Relaxed structures from a DFT study of N on Si's site in SiGe (F-43m); an ordered alloy

They can include metastable forms, forms that only their symmetry keeps from distorting, and reference structures, such as a clean host or a free molecule. Many lattices were held, and may come from another functional. Learned potentials proposed many of the starting structures, and made any amorphous part.

A supercell with the defect (108 Ge, 1 N and 107 Si atoms, charge +1), relaxed in r2SCAN:
216
Lattice="-0.0001 0 -16.6403 16.6402 0 0.0001 0 -16.6402 0" pbc="T T T"
Ge 5.555 -16.636 -16.635
Ge 2.779 -13.859 -16.635
Ge 16.636 -5.554 -16.636
Ge 13.859 -2.779 -16.635
Si 1.418 -15.312 -15.313
Si 12.487 -15.26 -15.261
Si 9.708 -12.481 -15.257
Si 15.26 -12.488 -15.261
Si 1.387 -9.707 -15.255
Si 6.932 -9.705 -15.256
Si 12.481 -9.708 -15.257
Si 4.153 -6.925 -15.26
Si 9.705 -6.932 -15.256
Si 6.925 -4.154 -15.26
Si 1.355 -4.099 -15.314
Si 4.099 -1.355 -15.314
Si 9.707 -1.387 -15.255
Si 15.312 -1.418 -15.313
Si 6.937 -15.249 -15.249
Si 4.164 -12.475 -15.249
Si 15.249 -6.937 -15.249
Si 12.476 -4.165 -15.249
Ge 2.777 -16.636 -13.859
Ge 0 -13.911 -13.912
Ge 5.55 -13.865 -13.864
Ge 11.098 -13.87 -13.87
Ge 2.773 -11.095 -13.867
Ge 8.323 -11.093 -13.868
Ge 13.87 -11.098 -13.869
Ge 0.002 -8.32 -13.869
Ge 5.544 -8.316 -13.869
Ge 11.093 -8.323 -13.868
Ge 2.774 -5.503 -13.911
Ge 8.316 -5.544 -13.869
Ge 13.864 -5.55 -13.864
Ge 5.503 -2.775 -13.911
Ge 11.095 -2.773 -13.868
Ge 16.636 -2.778 -13.858
Ge 8.321 -0.002 -13.868
Ge 13.911 0 -13.912
Si 9.708 -15.256 -12.482
Si 15.26 -15.26 -12.489
Si 4.165 -15.249 -12.476
Si 1.389 -12.506 -12.506
Si 6.935 -12.478 -12.478
Si 12.481 -12.481 -12.482
Si 4.157 -9.705 -12.481
Si 9.707 -9.707 -12.481
Si 15.256 -9.708 -12.482
Si 1.383 -6.907 -12.507
Si 6.932 -6.932 -12.481
Si 12.478 -6.935 -12.479
Si 4.153 -4.154 -12.489
Si 9.705 -4.158 -12.482
Si 15.249 -4.165 -12.476
Si 1.387 -1.387 -12.481
Si 6.907 -1.384 -12.507
Si 12.506 -1.389 -12.506
Ge 2.772 -13.87 -11.094
Ge 8.322 -13.87 -11.092
Ge 13.87 -13.87 -11.098
Ge 0.003 -11.105 -11.105
Ge 5.546 -11.093 -11.091
Ge 11.095 -11.095 -11.094
Ge 2.771 -8.31 -11.103
Ge 8.321 -8.321 -11.093
Ge 13.87 -8.322 -11.092
Ge 0.002 -5.545 -11.093
Ge 5.544 -5.544 -11.097
Ge 11.093 -5.546 -11.091
Ge 2.772 -2.773 -11.093
Ge 8.31 -2.771 -11.104
Ge 13.87 -2.773 -11.093
Ge 0.002 -0.003 -11.094
Ge 5.545 -0.002 -11.093
Ge 11.105 -0.003 -11.105
Si 1.386 -15.255 -9.707
Si 6.932 -15.256 -9.705
Si 12.48 -15.255 -9.71
Si 4.157 -12.481 -9.705
Si 9.706 -12.48 -9.707
Si 15.255 -12.48 -9.71
Si 1.385 -9.706 -9.707
Si 6.933 -9.707 -9.707
Si 12.48 -9.706 -9.707
Si 4.157 -6.932 -9.708
Si 9.707 -6.933 -9.707
Si 15.256 -6.932 -9.705
Si 1.387 -4.159 -9.706
Si 6.932 -4.157 -9.709
Si 12.481 -4.157 -9.705
Si 4.159 -1.387 -9.706
Si 9.706 -1.386 -9.707
Si 15.255 -1.386 -9.707
Ge 0.001 -13.868 -8.321
Ge 5.544 -13.87 -8.316
Ge 11.091 -13.869 -8.322
Ge 2.771 -11.105 -8.308
Ge 8.32 -11.095 -8.318
Ge 13.869 -11.092 -8.322
Ge 0.003 -8.308 -8.308
Ge 5.545 -8.323 -8.321
Ge 11.095 -8.32 -8.319
Ge 2.773 -5.546 -8.318
Ge 8.323 -5.546 -8.321
Ge 13.87 -5.544 -8.316
Ge 0.003 -2.771 -8.319
Ge 5.546 -2.773 -8.318
Ge 11.106 -2.771 -8.308
Ge 2.771 -0.003 -8.319
Ge 8.308 -0.003 -8.308
Ge 13.868 -0.001 -8.321
Si 4.153 -15.26 -6.926
Si 9.703 -15.255 -6.933
Si 15.247 -15.247 -6.94
Si 1.383 -12.505 -6.908
Si 6.931 -12.481 -6.932
Si 12.477 -12.477 -6.936
Si 4.157 -9.708 -6.932
Si 9.706 -9.706 -6.934
Si 15.255 -9.704 -6.933
Si 1.389 -6.907 -6.907
Si 6.935 -6.935 -6.935
Si 12.481 -6.931 -6.932
Si 4.164 -4.164 -6.937
Si 9.708 -4.157 -6.932
Si 15.26 -4.153 -6.926
Si 1.386 -1.386 -6.932
Si 6.907 -1.389 -6.907
Si 12.506 -1.383 -6.908
Ge 16.635 -16.634 -5.555
Ge 2.779 -2.778 -5.554
Ge 2.775 -13.911 -5.502
Ge 8.315 -13.87 -5.543
Ge 13.864 -13.864 -5.55
Ge 0.001 -11.093 -5.545
Ge 5.544 -11.098 -5.543
Ge 11.091 -11.091 -5.544
Ge 2.773 -8.32 -5.544
Ge 8.322 -8.322 -5.544
Ge 13.87 -8.315 -5.543
Ge 0.001 -5.501 -5.501
Ge 5.55 -5.55 -5.549
Ge 11.098 -5.544 -5.543
Ge 8.32 -2.773 -5.544
Ge 13.912 -2.774 -5.502
Ge 5.501 -0.001 -5.501
Ge 11.092 -0.002 -5.545
Si 6.924 -15.26 -4.153
Si 12.473 -15.247 -4.167
Si 4.153 -12.488 -4.153
Si 9.704 -12.48 -4.158
Si 15.247 -12.473 -4.167
Si 1.386 -9.706 -4.159
Si 6.932 -9.708 -4.158
Si 12.48 -9.704 -4.158
Si 4.164 -6.937 -4.164
Si 9.708 -6.932 -4.158
Si 15.26 -6.924 -4.153
Si 6.937 -4.165 -4.164
Si 12.488 -4.153 -4.153
Si 9.706 -1.386 -4.159
Si 1.353 -15.309 -4.103
Si 1.418 -4.099 -4.099
Si 4.1 -1.418 -4.099
Si 15.311 -1.353 -4.103
Ge 13.858 -16.634 -2.779
Ge 5.502 -13.911 -2.773
Ge 11.093 -13.868 -2.772
Ge 16.634 -13.858 -2.779
Ge 2.771 -11.094 -2.77
Ge 8.309 -11.105 -2.77
Ge 13.868 -11.092 -2.772
Ge 0.003 -8.319 -2.771
Ge 5.545 -8.32 -2.771
Ge 11.105 -8.308 -2.77
Ge 2.777 -5.554 -2.777
Ge 8.32 -5.545 -2.771
Ge 13.913 -5.5 -2.772
Ge 5.555 -2.777 -2.777
Ge 11.094 -2.771 -2.771
Ge 8.319 -0.003 -2.77
Ge 0.16 -2.61 -2.614
Ge 2.612 -0.157 -2.615
Si 4.101 -15.312 -1.354
Si 9.706 -15.255 -1.387
Si 15.309 -15.309 -1.42
Si 1.386 -12.482 -1.387
Si 6.908 -12.506 -1.385
Si 12.505 -12.505 -1.391
Si 4.159 -9.707 -1.387
Si 9.707 -9.706 -1.388
Si 15.255 -9.706 -1.387
Si 1.387 -6.932 -1.386
Si 6.907 -6.907 -1.39
Si 12.507 -6.907 -1.384
Si 9.707 -4.159 -1.387
Si 4.099 -4.099 -1.417
Si 15.315 -4.099 -1.355
N 1.386 -1.384 -1.386
Si 6.932 -1.387 -1.386
Si 12.482 -1.386 -1.387
Ge 2.614 -2.614 -0.158
Ge 0.156 -0.156 -0.16
Ge 8.32 -13.87 -0.001
Ge 13.911 -13.911 0.001
Ge 0.003 -11.094 -0.002
Ge 5.546 -11.095 -0.001
Ge 11.105 -11.105 -0.002
Ge 2.772 -8.321 -0.001
Ge 8.31 -8.31 -0.002
Ge 13.87 -8.32 -0.001
Ge 5.503 -5.503 0.001
Ge 11.095 -5.546 -0.001
Ge 8.321 -2.773 -0.001
Ge 11.094 -0.003 -0.002
